Relaxed crystal structures

Ni3In2S2 (R-3m), relaxed in r2SCAN:
{"group": "R-3m", "cell": {"a": 5.374, "c": 13.488}, "sites": [["Ni", "9d", 0.5, 0, 0.5], ["In", "3a", 0, 0, 0], ["In", "3b", 0, 0, 0.5], ["S", "6c", 0, 0, 0.277]]}

Pd3In2S2 (R-3m), relaxed in r2SCAN:
{"group": "R-3m", "cell": {"a": 5.803, "c": 13.659}, "sites": [["Pd", "9d", 0.5, 0, 0.5], ["In", "3a", 0, 0, 0], ["In", "3b", 0, 0, 0.5], ["S", "6c", 0, 0, 0.2857]]}

Ni3In2Se2 (R-3m), relaxed in PBEsol:
{"group": "R-3m", "cell": {"a": 5.345, "c": 14.073}, "sites": [["Ni", "9d", 0.5, 0, 0.5], ["In", "3a", 0, 0, 0], ["In", "3b", 0, 0, 0.5], ["Se", "6c", 0, 0, 0.2848]]}

Rh3In3Ge4 (Im-3m), relaxed in r2SCAN:
{"group": "Im-3m", "cell": {"a": 8.998}, "sites": [["Rh", "12e", 0.3292, 0, 0], ["In", "12d", 0.25, 0, 0.5], ["Ge", "16f", 0.1607, 0.1607, 0.1607]]}

Ir3In3Ge4 (Im-3m), relaxed in r2SCAN:
{"group": "Im-3m", "cell": {"a": 9.036}, "sites": [["Ir", "12e", 0.3272, 0, 0], ["In", "12d", 0.25, 0, 0.5], ["Ge", "16f", 0.1606, 0.1606, 0.1606]]}

ScRh2In (P4/mmm), relaxed in r2SCAN:
{"group": "P4/mmm", "cell": {"a": 4.387, "c": 3.389}, "sites": [["Sc", "1a", 0, 0, 0], ["Rh", "2e", 0, 0.5, 0.5], ["In", "1c", 0.5, 0.5, 0]]}

ScRh2In (P63/mmc), relaxed in r2SCAN:
{"group": "P6_3/mmc", "cell": {"a": 4.476, "c": 8.227}, "sites": [["Sc", "2c", "1/3", "2/3", 0.25], ["In", "2a", 0, 0, 0], ["Rh", "4f", "1/3", "2/3", 0.5861]]}

ScRh2In (I4/mmm), relaxed in r2SCAN:
{"group": "I4/mmm", "cell": {"a": 4.479, "c": 13.038}, "sites": [["Sc", "4e", 0, 0, 0.1266], ["In", "4e", 0, 0, 0.375], ["Rh", "4c", 0, 0.5, 0], ["Rh", "4d", 0, 0.5, 0.25]]}
